Relaxed structures: F-43m GaAs(111)B on I4/mcm TlSe(100)

8 cells of GaAs(111)B on 2 of TlSe(100), with [10-1] along [010]; the film is strained by +1.7% and +0.7% in the plane and −0.5% along its normal. The learned potential PET-MAD placed the film on the substrate, for up to three pairs of terminations. DFT then relaxed up to 6 Å on each side of the interface, with the rest of the substrate held and the rest of the film rigid, and the same atoms of each slab alone.

The interface (56 As, 56 Ga, 48 Se and 48 Tl atoms), relaxed in r2SCAN+rVV10:
208
Lattice="0 8.0426 0 -14.0779 0 0 0 0 60.48" pbc="T T F"
Se -7.042 1.507 7.417
Se -0.003 1.507 7.417
Se -10.564 6.55 7.405
Se -3.526 6.55 7.405
Tl -12.319 0.009 8.709
Tl -5.28 0.009 8.709
Tl -8.802 8.041 8.703
Tl -1.763 8.041 8.703
Tl -12.326 4.028 8.957
Tl -8.808 4.016 8.954
Tl -5.287 4.028 8.957
Tl -1.769 4.016 8.954
Se -10.557 1.444 10.212
Se -3.518 1.444 10.212
Se -7.041 6.605 10.209
Se -0.001 6.605 10.209
Se -7.039 2.584 11.41
Se 0 2.584 11.41
Se -10.558 5.459 11.411
Se -3.519 5.459 11.411
Tl -12.318 0 12.853
Tl -8.799 0 12.853
Tl -5.279 0 12.853
Tl -1.76 0 12.853
Tl -12.318 4.021 12.853
Tl -8.799 4.021 12.853
Tl -5.279 4.021 12.853
Tl -1.76 4.021 12.853
Se -10.559 2.576 14.299
Se -3.519 2.576 14.299
Se -7.039 5.467 14.299
Se 0 5.467 14.299
Se -7.039 1.446 15.429
Se 0 1.446 15.429
Se -10.559 6.597 15.429
Se -3.519 6.597 15.429
Tl -12.318 0 16.875
Tl -8.799 0 16.875
Tl -5.279 0 16.875
Tl -1.76 0 16.875
Tl -12.318 4.021 16.875
Tl -8.799 4.021 16.875
Tl -5.279 4.021 16.875
Tl -1.76 4.021 16.875
Se -10.559 1.446 18.32
Se -3.519 1.446 18.32
Se -7.039 6.597 18.32
Se 0 6.597 18.32
Se -7.039 2.576 19.45
Se 0 2.576 19.45
Se -10.559 5.467 19.45
Se -3.519 5.467 19.45
Tl -12.318 0 20.896
Tl -8.799 0 20.896
Tl -5.279 0 20.896
Tl -1.76 0 20.896
Tl -12.318 4.021 20.896
Tl -8.799 4.021 20.896
Tl -5.279 4.021 20.896
Tl -1.76 4.021 20.896
Se -10.559 2.576 22.342
Se -3.519 2.576 22.342
Se -7.039 5.467 22.342
Se 0 5.467 22.342
Se -7.039 1.446 23.472
Se 0 1.446 23.472
Se -10.559 6.597 23.472
Se -3.519 6.597 23.472
Tl -12.318 0 24.917
Tl -8.799 0 24.917
Tl -5.279 0 24.917
Tl -1.76 0 24.917
Tl -12.318 4.021 24.917
Tl -8.799 4.021 24.917
Tl -5.279 4.021 24.917
Tl -1.76 4.021 24.917
Se -3.53 1.482 26.338
Se -10.535 1.431 26.354
Se -7.071 6.62 26.392
Se -0.001 6.661 26.425
Se -3.291 5.649 27.293
Se -7.18 2.585 27.459
Se -0.19 2.709 27.562
Se -10.676 5.247 28.194
Tl -5.157 4.12 28.294
Tl -1.518 0.374 28.736
Tl -9.035 7.825 28.78
Tl -5.249 0.209 28.856
Tl -11.815 2.389 29.095
Tl -1.587 4.484 29.14
Tl -8.643 4.085 29.277
Se -6.561 5.638 30.148
Se -3.932 2.671 30.231
Tl -12.759 7.373 30.451
Se -7.825 2.252 31.248
Se -12.575 4.492 31.345
Ga -5.72 3.729 31.46
Ga -0.941 4.442 31.738
As -8.599 6.38 33.044
As -5.177 0.288 33.066
As -12.17 0.268 33.231
As -1.535 2.45 33.235
As -1.558 6.245 33.358
As -8.576 2.292 33.566
As -12.106 4.327 33.693
As -5.186 4.312 33.694
Ga -2.915 0.316 33.967
Ga -9.849 0.148 34.11
Ga -9.638 4.497 34.144
Ga -13.339 2.215 34.214
Ga -6.388 6.464 34.167
Ga -6.181 2.136 34.342
Ga -2.771 4.299 34.308
Ga -13.328 6.419 34.293
As -2.753 0.302 36.521
As -9.815 0.303 36.603
As -9.809 4.316 36.621
As -6.305 6.34 36.64
As -13.336 2.297 36.665
As -6.296 2.285 36.745
As -2.78 4.315 36.72
As -13.338 6.336 36.714
Ga -7.477 0.295 37.452
Ga -0.438 0.295 37.452
Ga -10.997 2.306 37.452
Ga -3.958 2.306 37.452
Ga -7.477 4.316 37.452
Ga -0.438 4.316 37.452
Ga -10.997 6.327 37.452
Ga -3.958 6.327 37.452
As -7.472 0.295 39.902
As -0.433 0.295 39.902
As -10.992 2.305 39.902
As -3.953 2.305 39.902
As -7.472 4.316 39.902
As -0.433 4.316 39.902
As -10.992 6.327 39.902
As -3.953 6.327 39.902
Ga -12.17 0.295 40.699
Ga -5.131 0.295 40.699
Ga -8.65 2.306 40.699
Ga -1.612 2.306 40.699
Ga -12.17 4.316 40.699
Ga -5.131 4.316 40.699
Ga -8.65 6.327 40.699
Ga -1.612 6.327 40.699
As -12.165 0.295 43.149
As -5.126 0.295 43.149
As -8.646 2.305 43.149
As -1.607 2.305 43.149
As -12.165 4.316 43.149
As -5.126 4.316 43.149
As -8.646 6.327 43.149
As -1.607 6.327 43.149
Ga -9.824 0.295 43.946
Ga -2.785 0.295 43.946
Ga -13.343 2.306 43.946
Ga -6.304 2.306 43.946
Ga -9.824 4.316 43.946
Ga -2.785 4.316 43.946
Ga -13.343 6.327 43.946
Ga -6.304 6.327 43.946
As -9.819 0.295 46.395
As -2.78 0.295 46.395
As -13.338 2.305 46.395
As -6.299 2.305 46.395
As -9.819 4.316 46.395
As -2.78 4.316 46.395
As -13.338 6.327 46.395
As -6.299 6.327 46.395
Ga -7.477 0.295 47.193
Ga -0.438 0.295 47.193
Ga -10.997 2.306 47.193
Ga -3.958 2.306 47.193
Ga -7.477 4.316 47.193
Ga -0.438 4.316 47.193
Ga -10.997 6.327 47.193
Ga -3.958 6.327 47.193
As -7.477 0.296 49.635
As -0.439 0.286 49.635
As -11.003 2.302 49.637
As -3.965 2.301 49.634
As -7.478 4.307 49.635
As -0.438 4.317 49.635
As -11.004 6.323 49.634
As -3.964 6.323 49.637
Ga -1.62 2.303 50.408
Ga -8.659 6.324 50.408
Ga -12.182 0.286 50.477
Ga -5.143 0.296 50.477
Ga -8.658 2.301 50.474
Ga -12.182 4.318 50.477
Ga -5.143 4.307 50.477
Ga -1.619 6.322 50.474
As -1.628 2.297 52.904
As -8.667 6.318 52.904
As -12.324 0.042 52.961
Ga -2.899 0.133 53.041
Ga -9.942 0.438 53.038
As -5.282 0.531 52.963
Ga -13.18 2.297 53.043
As -8.407 2.295 52.961
As -5.285 4.063 52.961
Ga -9.938 4.154 53.041
Ga -2.903 4.459 53.038
As -12.321 4.553 52.963
Ga -6.141 6.318 53.043
As -1.368 6.316 52.961

The strained slab of F-43m GaAs(111)B alone (56 As and 56 Ga atoms), relaxed in r2SCAN+rVV10:
112
Lattice="0 8.0426 0 -14.0779 0 0 0 0 34.56" pbc="T T F"
Ga -10.955 2.318 6.854
Ga -3.916 6.34 6.853
As -1.586 2.316 7.803
As -8.624 6.338 7.803
As -5.035 0.19 8.098
As -12.075 0.421 8.096
As -8.748 2.316 8.091
As -12.075 4.211 8.098
As -5.035 4.443 8.095
As -1.709 6.338 8.091
Ga -6.278 2.317 8.544
Ga -13.318 6.338 8.544
Ga -9.717 0.163 8.938
Ga -2.677 0.448 8.938
Ga -13.489 2.315 8.932
Ga -2.678 4.184 8.937
Ga -9.716 4.47 8.938
Ga -6.45 6.337 8.931
As -6.287 2.316 11.147
As -13.326 6.338 11.147
As -9.805 0.302 11.362
As -2.766 0.31 11.362
As -13.331 2.317 11.357
As -9.805 4.331 11.362
As -2.766 4.323 11.362
As -6.292 6.338 11.357
Ga -7.47 0.306 12.1
Ga -0.431 0.306 12.1
Ga -10.989 2.317 12.1
Ga -3.95 2.317 12.1
Ga -7.47 4.327 12.1
Ga -0.431 4.327 12.1
Ga -10.989 6.338 12.1
Ga -3.95 6.338 12.1
As -7.465 0.305 14.549
As -0.426 0.305 14.549
As -10.984 2.316 14.549
As -3.945 2.316 14.549
As -7.465 4.327 14.549
As -0.426 4.327 14.549
As -10.984 6.337 14.549
As -3.945 6.337 14.549
Ga -12.162 0.306 15.346
Ga -5.123 0.306 15.346
Ga -8.643 2.317 15.346
Ga -1.604 2.317 15.346
Ga -12.162 4.327 15.346
Ga -5.123 4.327 15.346
Ga -8.643 6.338 15.346
Ga -1.604 6.338 15.346
As -12.157 0.305 17.796
As -5.118 0.305 17.796
As -8.638 2.316 17.796
As -1.599 2.316 17.796
As -12.157 4.327 17.796
As -5.118 4.327 17.796
As -8.638 6.337 17.796
As -1.599 6.337 17.796
Ga -9.816 0.306 18.593
Ga -2.777 0.306 18.593
Ga -13.335 2.317 18.593
Ga -6.296 2.317 18.593
Ga -9.816 4.327 18.593
Ga -2.777 4.327 18.593
Ga -13.335 6.338 18.593
Ga -6.296 6.338 18.593
As -9.811 0.305 21.043
As -2.772 0.305 21.043
As -13.33 2.316 21.043
As -6.291 2.316 21.043
As -9.811 4.327 21.043
As -2.772 4.327 21.043
As -13.33 6.337 21.043
As -6.291 6.337 21.043
Ga -7.47 0.306 21.84
Ga -0.431 0.306 21.84
Ga -10.989 2.317 21.84
Ga -3.95 2.317 21.84
Ga -7.47 4.327 21.84
Ga -0.431 4.327 21.84
Ga -10.989 6.338 21.84
Ga -3.95 6.338 21.84
As -7.47 0.306 24.282
As -0.431 0.297 24.282
As -10.995 2.313 24.285
As -3.957 2.312 24.282
As -7.47 4.318 24.282
As -0.43 4.328 24.282
As -10.996 6.333 24.282
As -3.956 6.334 24.285
Ga -12.175 0.297 25.124
Ga -5.136 0.307 25.125
Ga -8.65 2.312 25.121
Ga -1.612 2.313 25.055
Ga -12.175 4.328 25.125
Ga -5.136 4.318 25.124
Ga -8.651 6.335 25.055
Ga -1.611 6.333 25.121
As -12.316 0.052 27.608
As -5.274 0.542 27.61
As -8.4 2.305 27.608
As -1.621 2.308 27.551
As -5.277 4.074 27.608
As -12.313 4.563 27.61
As -8.66 6.329 27.551
As -1.361 6.327 27.608
Ga -2.891 0.144 27.689
Ga -9.934 0.449 27.685
Ga -13.173 2.308 27.69
Ga -9.93 4.165 27.689
Ga -2.895 4.47 27.685
Ga -6.134 6.329 27.69

The interface (56 As, 56 Ga, 48 Se and 48 Tl atoms), relaxed in r2SCAN+rVV10:
208
Lattice="0 8.0426 0 -14.0779 0 0 0 0 61.44" pbc="T T F"
Se -7.042 1.507 6.87
Se -0.003 1.507 6.87
Se -10.564 6.55 6.858
Se -3.526 6.55 6.858
Tl -12.319 0.009 8.161
Tl -5.28 0.009 8.161
Tl -8.802 8.041 8.156
Tl -1.763 8.041 8.156
Tl -12.326 4.028 8.41
Tl -8.808 4.016 8.407
Tl -5.287 4.028 8.41
Tl -1.769 4.016 8.407
Se -10.557 1.444 9.665
Se -3.518 1.444 9.665
Se -7.041 6.605 9.662
Se -0.001 6.605 9.662
Se -7.039 2.584 10.863
Se 0 2.584 10.863
Se -10.558 5.459 10.864
Se -3.519 5.459 10.864
Tl -12.318 0 12.306
Tl -8.799 0 12.306
Tl -5.279 0 12.306
Tl -1.76 0 12.306
Tl -12.318 4.021 12.306
Tl -8.799 4.021 12.306
Tl -5.279 4.021 12.306
Tl -1.76 4.021 12.306
Se -10.559 2.576 13.752
Se -3.519 2.576 13.752
Se -7.039 5.467 13.752
Se 0 5.467 13.752
Se -7.039 1.446 14.882
Se 0 1.446 14.882
Se -10.559 6.597 14.882
Se -3.519 6.597 14.882
Tl -12.318 0 16.328
Tl -8.799 0 16.328
Tl -5.279 0 16.328
Tl -1.76 0 16.328
Tl -12.318 4.021 16.328
Tl -8.799 4.021 16.328
Tl -5.279 4.021 16.328
Tl -1.76 4.021 16.328
Se -10.559 1.446 17.773
Se -3.519 1.446 17.773
Se -7.039 6.597 17.773
Se 0 6.597 17.773
Se -7.039 2.576 18.903
Se 0 2.576 18.903
Se -10.559 5.467 18.903
Se -3.519 5.467 18.903
Tl -12.318 0 20.349
Tl -8.799 0 20.349
Tl -5.279 0 20.349
Tl -1.76 0 20.349
Tl -12.318 4.021 20.349
Tl -8.799 4.021 20.349
Tl -5.279 4.021 20.349
Tl -1.76 4.021 20.349
Se -10.559 2.576 21.794
Se -3.519 2.576 21.794
Se -7.039 5.467 21.794
Se 0 5.467 21.794
Se -7.039 1.446 22.924
Se 0 1.446 22.924
Se -10.559 6.597 22.924
Se -3.519 6.597 22.924
Tl -12.318 0 24.37
Tl -8.799 0 24.37
Tl -5.279 0 24.37
Tl -1.76 0 24.37
Tl -12.318 4.021 24.37
Tl -8.799 4.021 24.37
Tl -5.279 4.021 24.37
Tl -1.76 4.021 24.37
Se -10.566 1.474 25.783
Se -3.532 1.461 25.788
Se -14.051 6.605 25.838
Se -7.031 6.632 25.886
Se -7.152 2.538 26.705
Se -10.625 5.483 26.934
Se -0.255 2.611 26.955
Se -3.394 5.345 27.018
Tl -8.482 4.447 27.881
Tl -1.274 0.131 28.238
Tl -8.318 0.272 28.325
Tl -4.55 7.724 28.28
Tl -11.71 7.842 28.449
Tl -4.933 3.03 28.567
Tl -11.875 3.118 28.563
Tl -1.728 4.072 28.644
Se -13.603 5.577 29.388
Se -6.533 5.625 29.368
As -6.481 1.442 31.198
As -13.484 1.473 31.233
As -2.808 3.479 31.3
As -9.954 7.507 31.265
Se -9.936 3.47 31.439
Se -2.914 7.502 31.427
As -13.486 5.486 31.75
As -6.505 5.508 31.734
Ga -11.212 1.356 32.243
Ga -4.2 1.513 32.175
Ga -7.587 3.322 32.316
Ga -0.557 3.339 32.328
Ga -4.032 5.431 32.259
Ga -11.032 5.581 32.308
Ga -7.709 7.643 32.298
Ga -0.52 7.64 32.345
As -11.141 1.482 34.71
As -4.095 1.494 34.666
As -4.098 5.494 34.726
As -7.631 3.475 34.763
As -0.581 3.481 34.77
As -11.136 5.496 34.759
As -7.63 7.527 34.752
As -0.595 7.529 34.782
Ga -8.82 1.473 35.547
Ga -1.783 1.49 35.544
Ga -12.316 3.475 35.535
Ga -5.282 3.476 35.526
Ga -8.798 5.509 35.535
Ga -1.763 5.497 35.534
Ga -12.313 7.524 35.533
Ga -5.282 7.53 35.51
As -8.816 1.48 37.989
As -1.777 1.48 37.989
As -12.335 3.491 37.989
As -5.296 3.491 37.989
As -8.816 5.502 37.989
As -1.777 5.502 37.989
As -12.335 7.512 37.989
As -5.296 7.512 37.989
Ga -13.513 1.481 38.787
Ga -6.474 1.481 38.787
Ga -9.994 3.491 38.787
Ga -2.955 3.491 38.787
Ga -13.513 5.502 38.787
Ga -6.474 5.502 38.787
Ga -9.994 7.513 38.787
Ga -2.955 7.513 38.787
As -13.508 1.48 41.236
As -6.469 1.48 41.236
As -9.989 3.491 41.236
As -2.95 3.491 41.236
As -13.508 5.502 41.236
As -6.469 5.502 41.236
As -9.989 7.512 41.236
As -2.95 7.512 41.236
Ga -11.167 1.481 42.034
Ga -4.128 1.481 42.034
Ga -7.648 3.491 42.034
Ga -0.609 3.491 42.034
Ga -11.167 5.502 42.034
Ga -4.128 5.502 42.034
Ga -7.648 7.513 42.034
Ga -0.609 7.513 42.034
As -11.162 1.48 44.483
As -4.123 1.48 44.483
As -7.642 3.491 44.483
As -0.604 3.491 44.483
As -11.162 5.502 44.483
As -4.123 5.502 44.483
As -7.642 7.512 44.483
As -0.604 7.512 44.483
Ga -8.821 1.481 45.281
Ga -1.782 1.481 45.281
Ga -12.34 3.491 45.281
Ga -5.301 3.491 45.281
Ga -8.821 5.502 45.281
Ga -1.782 5.502 45.281
Ga -12.34 7.513 45.281
Ga -5.301 7.513 45.281
As -8.816 1.48 47.73
As -1.777 1.48 47.73
As -12.335 3.491 47.73
As -5.296 3.491 47.73
As -8.816 5.502 47.73
As -1.777 5.502 47.73
As -12.335 7.512 47.73
As -5.296 7.512 47.73
Ga -13.511 1.481 48.501
Ga -6.476 1.481 48.496
Ga -9.999 3.487 48.505
Ga -2.959 3.496 48.5
Ga -13.515 5.502 48.496
Ga -6.472 5.503 48.501
Ga -9.998 7.517 48.5
Ga -2.96 7.508 48.505
As -13.389 1.473 51.029
As -10.082 3.357 51.035
As -3.032 3.604 51.027
As -6.35 5.494 51.029
As -3.043 7.378 51.035
As -10.071 7.625 51.027
As -6.491 1.477 51.072
As -13.53 5.498 51.072
Ga -4.069 1.473 51.38
Ga -0.669 3.412 51.375
Ga -7.716 3.559 51.375
Ga -11.108 5.494 51.38
Ga -7.708 7.433 51.375
Ga -0.677 7.581 51.375
Ga -11.187 1.46 52.33
Ga -4.148 5.482 52.33
As -11.201 1.43 54.59
As -4.162 5.451 54.59

The strained slab of F-43m GaAs(111)B alone (56 As and 56 Ga atoms), relaxed in r2SCAN+rVV10:
112
Lattice="0 8.0426 0 -14.0779 0 0 0 0 38.4" pbc="T T F"
As -6.459 1.409 7.552
As -13.502 1.545 7.556
As -2.846 3.487 7.557
As -13.5 5.43 7.552
As -6.461 5.566 7.555
As -9.884 7.509 7.562
Ga -11.398 1.023 8.621
Ga -4.356 1.932 8.621
Ga -7.066 3.486 8.619
Ga -0.575 3.489 8.618
Ga -4.356 5.044 8.62
Ga -11.397 5.953 8.622
Ga -7.612 7.51 8.619
Ga -0.03 7.508 8.619
As -4.078 1.447 11.019
As -11.117 1.509 11.018
As -7.644 3.488 11.014
As -11.117 5.469 11.02
As -4.078 5.531 11.018
As -0.606 7.509 11.014
As -0.576 3.489 11.059
As -7.614 7.51 11.059
Ga -8.784 1.462 11.818
Ga -1.745 1.494 11.818
Ga -12.336 3.489 11.82
Ga -5.273 3.489 11.802
Ga -8.783 5.515 11.818
Ga -1.746 5.483 11.818
Ga -12.312 7.51 11.802
Ga -5.297 7.51 11.82
As -8.798 1.479 14.277
As -1.759 1.479 14.277
As -12.317 3.489 14.277
As -5.278 3.489 14.277
As -8.798 5.5 14.277
As -1.759 5.5 14.277
As -12.317 7.511 14.277
As -5.278 7.511 14.277
Ga -13.495 1.479 15.075
Ga -6.456 1.479 15.075
Ga -9.976 3.49 15.075
Ga -2.937 3.49 15.075
Ga -13.495 5.5 15.075
Ga -6.456 5.5 15.075
Ga -9.976 7.511 15.075
Ga -2.937 7.511 15.075
As -13.49 1.479 17.524
As -6.451 1.479 17.524
As -9.971 3.489 17.524
As -2.932 3.489 17.524
As -13.49 5.5 17.524
As -6.451 5.5 17.524
As -9.971 7.511 17.524
As -2.932 7.511 17.524
Ga -11.149 1.479 18.322
Ga -4.11 1.479 18.322
Ga -7.629 3.49 18.322
Ga -0.591 3.49 18.322
Ga -11.149 5.5 18.322
Ga -4.11 5.5 18.322
Ga -7.629 7.511 18.322
Ga -0.591 7.511 18.322
As -11.144 1.479 20.771
As -4.105 1.479 20.771
As -7.624 3.489 20.771
As -0.586 3.489 20.771
As -11.144 5.5 20.771
As -4.105 5.5 20.771
As -7.624 7.511 20.771
As -0.586 7.511 20.771
Ga -8.803 1.479 21.569
Ga -1.764 1.479 21.569
Ga -12.322 3.49 21.569
Ga -5.283 3.49 21.569
Ga -8.803 5.5 21.569
Ga -1.764 5.5 21.569
Ga -12.322 7.511 21.569
Ga -5.283 7.511 21.569
As -8.798 1.479 24.018
As -1.759 1.479 24.018
As -12.317 3.489 24.018
As -5.278 3.489 24.018
As -8.798 5.5 24.018
As -1.759 5.5 24.018
As -12.317 7.511 24.018
As -5.278 7.511 24.018
Ga -13.493 1.48 24.789
Ga -6.458 1.48 24.784
Ga -9.981 3.486 24.793
Ga -2.941 3.494 24.788
Ga -13.497 5.501 24.784
Ga -6.454 5.501 24.789
Ga -9.98 7.516 24.788
Ga -2.942 7.507 24.793
As -13.37 1.471 27.317
As -10.063 3.355 27.323
As -3.014 3.602 27.315
As -6.332 5.492 27.317
As -3.025 7.376 27.323
As -10.053 7.623 27.315
As -6.473 1.475 27.36
As -13.512 5.496 27.36
Ga -4.051 1.472 27.668
Ga -0.651 3.41 27.663
Ga -7.698 3.558 27.663
Ga -11.09 5.493 27.668
Ga -7.69 7.431 27.663
Ga -0.659 7.579 27.663
Ga -11.169 1.459 28.618
Ga -4.13 5.48 28.618
As -11.183 1.428 30.878
As -4.144 5.449 30.878
